Relaxed structures from a DFT study of gaseous SbF2Cl; name: chlorodifluoroantimony

They can include metastable forms and fragments. An ion may have rearranged or come apart. Learned potentials proposed many of the starting structures.

The neutral form of SbF2Cl (1 Cl, 2 F and 1 Sb atoms, singlet), relaxed in ωB97X-D3(BJ):
4
pbc="F F F"
Sb -0.288 -0.738 -0.087
F -1.27 0.495 0.961
F -0.227 0.387 -1.608
Cl 1.786 -0.145 0.734

The cation of SbF2Cl (1 Cl, 2 F and 1 Sb atoms, charge +1, doublet), relaxed in ωB97X-D3(BJ):
4
pbc="F F F"
Sb -0.337 -0.472 0.029
F -1.179 0.94 0.862
F -0.242 0.128 -1.711
Cl 1.758 -0.597 0.819

The anion of SbF2Cl (1 Cl, 2 F and 1 Sb atoms, charge -1, doublet), relaxed in ωB97X-D3(BJ):
4
pbc="F F F"
Sb 0.248 -0.257 -0.461
F -0.917 0.73 0.727
F -1.071 0.228 -1.931
Cl 1.74 -0.7 1.665
